Relaxed structures from a DFT study of W(OH)F4 adsorbed on Si-terminated tetragonal WSi2(112)

They can include metastable forms and reference structures, such as a clean host or a free molecule. Learned potentials proposed many of the starting structures, and made any amorphous part.

A slab (F4HOSi60W25, net moment 0.4 μB), relaxed in rev-vdW-DF2 with the first 48 atoms held:
91
Lattice="12.8777 0 0 -3.2607 9.6582 0 0 0 25" pbc="T T F"
Si 3.079 3.092 6
Si 9.518 3.092 6
Si -0.154 6.311 6
Si 6.285 6.311 6
Si 3.051 9.531 6
Si 9.49 9.531 6
Si 5.51 2.3 6.67
Si 11.949 2.3 6.67
Si 2.276 5.519 6.67
Si 8.715 5.519 6.67
Si -0.957 8.739 6.67
Si 5.482 8.739 6.67
W 1.479 1.485 7.322
W 7.918 1.485 7.322
W 4.685 4.705 7.322
W 11.124 4.705 7.322
W 1.451 7.924 7.322
W 7.89 7.924 7.322
Si 3.887 0.671 7.973
Si 10.326 0.671 7.973
Si 0.654 3.89 7.973
Si 7.093 3.89 7.973
Si 3.86 7.109 7.973
Si 10.299 7.109 7.973
Si 3.085 3.098 8.643
Si 9.524 3.098 8.643
Si -0.148 6.317 8.643
Si 6.29 6.317 8.643
Si 3.057 9.537 8.643
Si 9.496 9.537 8.643
W 5.493 2.283 9.294
W 11.932 2.283 9.294
W 2.26 5.503 9.294
W 8.699 5.503 9.294
W -0.973 8.722 9.294
W 5.465 8.722 9.294
Si 1.462 1.468 9.946
Si 7.901 1.468 9.946
Si 4.668 4.688 9.946
Si 11.107 4.688 9.946
Si 1.435 7.907 9.946
Si 7.874 7.907 9.946
Si 3.893 0.676 10.616
Si 10.332 0.676 10.616
Si 0.66 3.896 10.616
Si 7.099 3.896 10.616
Si 3.866 7.115 10.616
Si 10.304 7.115 10.616
W 3.053 3.085 11.307
W 9.524 3.091 11.284
W -0.159 6.306 11.271
W 6.282 6.311 11.274
W 3.051 9.53 11.266
W 9.483 9.53 11.267
Si 5.502 2.306 11.878
Si 11.959 2.286 11.856
Si 2.296 5.502 11.875
Si 8.711 5.515 11.874
Si -0.965 8.733 11.87
Si 5.48 8.738 11.872
Si 1.44 1.462 12.733
Si 7.88 1.462 12.744
Si 11.088 4.696 12.744
Si 1.428 7.933 12.678
Si 7.848 7.917 12.743
Si 4.623 4.671 12.864
W 3.937 0.67 13.163
W 10.358 0.709 13.194
W 7.123 3.925 13.174
W 3.881 7.149 13.183
W 10.326 7.149 13.18
W 0.705 3.934 13.261
Si 3.107 2.999 13.941
Si 9.426 3.101 13.887
Si -0.25 6.33 13.858
Si 6.216 6.311 13.892
Si 3.018 9.524 13.891
Si 9.433 9.559 13.878
Si 5.546 2.381 14.387
Si 11.741 2.647 14.387
Si 8.593 5.766 14.372
Si 2.032 5.982 14.427
Si 5.428 8.902 14.358
Si -1.082 9.002 14.365
W 1.448 3.46 15.899
O -0.752 2.929 16.028
F 1.761 5.701 16.097
F 1.429 1.602 16.226
F 3.213 3.747 16.583
H 11.892 2.369 16.794
F 0.901 3.829 17.697

A slab (F4HOSi60W25), relaxed in rev-vdW-DF2 with the first 48 atoms held:
91
Lattice="12.8777 0 0 -3.2607 9.6582 0 0 0 25" pbc="T T F"
Si 3.079 3.092 6
Si 9.518 3.092 6
Si -0.154 6.311 6
Si 6.285 6.311 6
Si 3.051 9.531 6
Si 9.49 9.531 6
Si 5.51 2.3 6.67
Si 11.949 2.3 6.67
Si 2.276 5.519 6.67
Si 8.715 5.519 6.67
Si -0.957 8.739 6.67
Si 5.482 8.739 6.67
W 1.479 1.485 7.322
W 7.918 1.485 7.322
W 4.685 4.705 7.322
W 11.124 4.705 7.322
W 1.451 7.924 7.322
W 7.89 7.924 7.322
Si 3.887 0.671 7.973
Si 10.326 0.671 7.973
Si 0.654 3.89 7.973
Si 7.093 3.89 7.973
Si 3.86 7.109 7.973
Si 10.299 7.109 7.973
Si 3.085 3.098 8.643
Si 9.524 3.098 8.643
Si -0.148 6.317 8.643
Si 6.29 6.317 8.643
Si 3.057 9.537 8.643
Si 9.496 9.537 8.643
W 5.493 2.283 9.294
W 11.932 2.283 9.294
W 2.26 5.503 9.294
W 8.699 5.503 9.294
W -0.973 8.722 9.294
W 5.465 8.722 9.294
Si 1.462 1.468 9.946
Si 7.901 1.468 9.946
Si 4.668 4.688 9.946
Si 11.107 4.688 9.946
Si 1.435 7.907 9.946
Si 7.874 7.907 9.946
Si 3.893 0.676 10.616
Si 10.332 0.676 10.616
Si 0.66 3.896 10.616
Si 7.099 3.896 10.616
Si 3.866 7.115 10.616
Si 10.304 7.115 10.616
W 3.073 3.088 11.267
W 9.519 3.087 11.269
W -0.159 6.299 11.264
W 6.285 6.305 11.268
W 3.046 9.527 11.275
W 9.492 9.534 11.273
Si 5.505 2.298 11.871
Si 11.945 2.302 11.905
Si 2.254 5.52 11.871
Si 8.707 5.52 11.874
Si -0.963 8.73 11.865
Si 5.479 8.737 11.877
Si 1.463 1.446 12.742
Si 4.685 4.688 12.738
Si 11.116 4.673 12.726
Si 7.908 1.447 12.756
Si 1.437 7.858 12.774
Si 7.871 7.878 12.758
W 3.918 0.705 13.176
W 10.361 0.7 13.181
W 7.118 3.921 13.179
W 3.891 7.135 13.187
W 10.337 7.138 13.174
W 0.691 3.941 13.253
Si 3.112 3.041 13.849
Si 9.527 3.016 13.891
Si 6.291 6.253 13.896
Si 9.5 9.431 13.879
Si 3.048 9.456 13.893
Si -0.192 6.213 14.033
Si -0.647 8.586 14.325
Si -0.571 2.045 14.435
Si 5.762 2.168 14.361
Si 2.549 5.381 14.421
Si 9.001 5.363 14.359
Si 5.7 8.639 14.36
F -0.456 5.847 15.784
W 0.21 3.811 16.077
O 2.085 4.955 16.057
F 11.264 3.716 16.51
F 1.308 2.44 16.7
H 2.159 5.507 16.863
F 0.417 4.572 17.851

A slab (F4HOSi60W25, net moment 1 μB), relaxed in rev-vdW-DF2 with the first 48 atoms held:
91
Lattice="12.8777 0 0 -3.2607 9.6582 0 0 0 25" pbc="T T F"
Si 3.079 3.092 6
Si 9.518 3.092 6
Si -0.154 6.311 6
Si 6.285 6.311 6
Si 3.051 9.531 6
Si 9.49 9.531 6
Si 5.51 2.3 6.67
Si 11.949 2.3 6.67
Si 2.276 5.519 6.67
Si 8.715 5.519 6.67
Si -0.957 8.739 6.67
Si 5.482 8.739 6.67
W 1.479 1.485 7.322
W 7.918 1.485 7.322
W 4.685 4.705 7.322
W 11.124 4.705 7.322
W 1.451 7.924 7.322
W 7.89 7.924 7.322
Si 3.887 0.671 7.973
Si 10.326 0.671 7.973
Si 0.654 3.89 7.973
Si 7.093 3.89 7.973
Si 3.86 7.109 7.973
Si 10.299 7.109 7.973
Si 3.085 3.098 8.643
Si 9.524 3.098 8.643
Si -0.148 6.317 8.643
Si 6.29 6.317 8.643
Si 3.057 9.537 8.643
Si 9.496 9.537 8.643
W 5.493 2.283 9.294
W 11.932 2.283 9.294
W 2.26 5.503 9.294
W 8.699 5.503 9.294
W -0.973 8.722 9.294
W 5.465 8.722 9.294
Si 1.462 1.468 9.946
Si 7.901 1.468 9.946
Si 4.668 4.688 9.946
Si 11.107 4.688 9.946
Si 1.435 7.907 9.946
Si 7.874 7.907 9.946
Si 3.893 0.676 10.616
Si 10.332 0.676 10.616
Si 0.66 3.896 10.616
Si 7.099 3.896 10.616
Si 3.866 7.115 10.616
Si 10.304 7.115 10.616
W 3.084 3.079 11.319
W 9.516 3.089 11.268
W -0.16 6.311 11.278
W 6.274 6.317 11.271
W 3.033 9.524 11.265
W 9.489 9.529 11.277
Si -0.959 8.722 11.843
Si 5.533 2.269 11.872
Si 11.939 2.299 11.872
Si 2.265 5.518 11.888
Si 8.716 5.517 11.868
Si 5.465 8.747 11.869
Si 1.422 1.478 12.715
Si 4.661 4.743 12.663
Si 1.416 7.928 12.744
Si 11.08 4.689 12.75
Si 7.848 7.914 12.751
Si 7.821 1.44 12.852
W 10.356 0.709 13.181
W 0.684 3.922 13.185
W 7.124 3.936 13.165
W 3.885 7.146 13.184
W 10.327 7.131 13.17
W 3.904 0.698 13.272
Si 2.975 3.108 13.943
Si 9.446 3.091 13.881
Si -0.218 6.326 13.893
Si 6.232 6.324 13.893
Si 9.423 9.545 13.885
Si 2.966 9.459 14.057
Si 5.387 8.971 14.345
Si 11.824 2.554 14.374
Si 5.303 2.862 14.422
Si 8.616 5.739 14.35
Si 2.12 5.809 14.385
Si -1.147 8.944 14.358
F 2.617 9.529 15.806
W 3.901 0.979 15.902
F -0.934 9.005 16.046
O 5.284 2.474 16.208
F 2.36 1.893 16.505
H 6.151 2.175 16.563
F 4.21 0.153 17.586

A slab (F4HOSi60W25), relaxed in rev-vdW-DF2 with the first 48 atoms held:
91
Lattice="12.8777 0 0 -3.2607 9.6582 0 0 0 25" pbc="T T F"
Si 3.079 3.092 6
Si 9.518 3.092 6
Si -0.154 6.311 6
Si 6.285 6.311 6
Si 3.051 9.531 6
Si 9.49 9.531 6
Si 5.51 2.3 6.67
Si 11.949 2.3 6.67
Si 2.276 5.519 6.67
Si 8.715 5.519 6.67
Si -0.957 8.739 6.67
Si 5.482 8.739 6.67
W 1.479 1.485 7.322
W 7.918 1.485 7.322
W 4.685 4.705 7.322
W 11.124 4.705 7.322
W 1.451 7.924 7.322
W 7.89 7.924 7.322
Si 3.887 0.671 7.973
Si 10.326 0.671 7.973
Si 0.654 3.89 7.973
Si 7.093 3.89 7.973
Si 3.86 7.109 7.973
Si 10.299 7.109 7.973
Si 3.085 3.098 8.643
Si 9.524 3.098 8.643
Si -0.148 6.317 8.643
Si 6.29 6.317 8.643
Si 3.057 9.537 8.643
Si 9.496 9.537 8.643
W 5.493 2.283 9.294
W 11.932 2.283 9.294
W 2.26 5.503 9.294
W 8.699 5.503 9.294
W -0.973 8.722 9.294
W 5.465 8.722 9.294
Si 1.462 1.468 9.946
Si 7.901 1.468 9.946
Si 4.668 4.688 9.946
Si 11.107 4.688 9.946
Si 1.435 7.907 9.946
Si 7.874 7.907 9.946
Si 3.893 0.676 10.616
Si 10.332 0.676 10.616
Si 0.66 3.896 10.616
Si 7.099 3.896 10.616
Si 3.866 7.115 10.616
Si 10.304 7.115 10.616
W 3.079 3.086 11.27
W 9.514 3.089 11.255
W -0.158 6.307 11.274
W 6.284 6.313 11.273
W 3.052 9.526 11.279
W 9.49 9.528 11.265
Si 5.501 2.299 11.876
Si 11.94 2.295 11.868
Si 2.27 5.516 11.88
Si 8.705 5.523 11.875
Si -0.963 8.735 11.874
Si 5.481 8.739 11.897
Si 1.475 1.465 12.749
Si 11.12 4.673 12.743
Si 7.908 1.445 12.751
Si 4.667 4.667 12.767
Si 1.437 7.886 12.76
Si 7.87 7.892 12.775
W 3.913 0.699 13.181
W 10.358 0.715 13.202
W 0.677 3.908 13.194
W 7.128 3.92 13.178
W 3.888 7.138 13.181
W 10.325 7.138 13.181
Si 9.534 3.04 13.841
Si 3.081 3.035 13.895
Si -0.155 6.247 13.897
Si 6.288 6.248 13.886
Si 3.061 9.46 13.907
Si 9.507 9.492 13.857
Si 5.769 2.166 14.366
Si 12.138 2.177 14.439
Si 2.479 5.425 14.363
Si 8.979 5.377 14.373
Si -0.74 8.633 14.369
Si 5.76 8.579 14.432
O 11.538 1.844 16.052
W 9.935 0.384 16.329
F 8.825 1.898 16.295
F 8.057 8.772 16.379
H 11.93 2.122 16.906
F 5.278 9.148 17.249
F 10.565 0.789 18.106

A slab (F4HOSi60W25), relaxed in rev-vdW-DF2 with the first 48 atoms held:
91
Lattice="12.8777 0 0 -3.2607 9.6582 0 0 0 25" pbc="T T F"
Si 3.079 3.092 6
Si 9.518 3.092 6
Si -0.154 6.311 6
Si 6.285 6.311 6
Si 3.051 9.531 6
Si 9.49 9.531 6
Si 5.51 2.3 6.67
Si 11.949 2.3 6.67
Si 2.276 5.519 6.67
Si 8.715 5.519 6.67
Si -0.957 8.739 6.67
Si 5.482 8.739 6.67
W 1.479 1.485 7.322
W 7.918 1.485 7.322
W 4.685 4.705 7.322
W 11.124 4.705 7.322
W 1.451 7.924 7.322
W 7.89 7.924 7.322
Si 3.887 0.671 7.973
Si 10.326 0.671 7.973
Si 0.654 3.89 7.973
Si 7.093 3.89 7.973
Si 3.86 7.109 7.973
Si 10.299 7.109 7.973
Si 3.085 3.098 8.643
Si 9.524 3.098 8.643
Si -0.148 6.317 8.643
Si 6.29 6.317 8.643
Si 3.057 9.537 8.643
Si 9.496 9.537 8.643
W 5.493 2.283 9.294
W 11.932 2.283 9.294
W 2.26 5.503 9.294
W 8.699 5.503 9.294
W -0.973 8.722 9.294
W 5.465 8.722 9.294
Si 1.462 1.468 9.946
Si 7.901 1.468 9.946
Si 4.668 4.688 9.946
Si 11.107 4.688 9.946
Si 1.435 7.907 9.946
Si 7.874 7.907 9.946
Si 3.893 0.676 10.616
Si 10.332 0.676 10.616
Si 0.66 3.896 10.616
Si 7.099 3.896 10.616
Si 3.866 7.115 10.616
Si 10.304 7.115 10.616
W 3.075 3.091 11.268
W 9.509 3.092 11.264
W -0.183 6.306 11.326
W 6.294 6.313 11.268
W 3.048 9.528 11.274
W 9.485 9.521 11.26
Si 5.505 2.295 11.869
Si 11.944 2.275 11.866
Si 2.271 5.528 11.875
Si 8.715 5.502 11.882
Si -0.977 8.711 11.896
Si 5.49 8.733 11.867
Si 1.442 1.504 12.638
Si 7.88 1.473 12.74
Si 4.661 4.683 12.725
Si 11.092 4.697 12.759
Si 1.405 7.915 12.81
Si 7.89 7.952 12.755
W 3.899 0.723 13.166
W 10.362 0.717 13.175
W 0.704 3.9 13.16
W 7.115 3.911 13.168
W 3.9 7.147 13.16
W 10.309 7.112 13.319
Si 6.2 6.336 13.845
Si 3.045 3.085 13.887
Si 9.461 3.121 13.867
Si 2.973 9.519 13.895
Si 0.004 6.242 14.022
Si 5.479 2.43 14.348
Si 11.845 2.52 14.332
Si 9.245 9.46 14.315
Si 2.401 5.537 14.373
Si 5.361 8.987 14.356
Si -1.245 9.213 14.388
Si 8.429 5.768 14.504
W -1.779 6.649 15.672
F 8.919 9.24 15.924
O -1.003 8.558 16.049
F 10.91 4.845 16.147
F 8.281 5.666 16.121
H -1.534 8.92 16.796
F 10.368 7.161 17.388
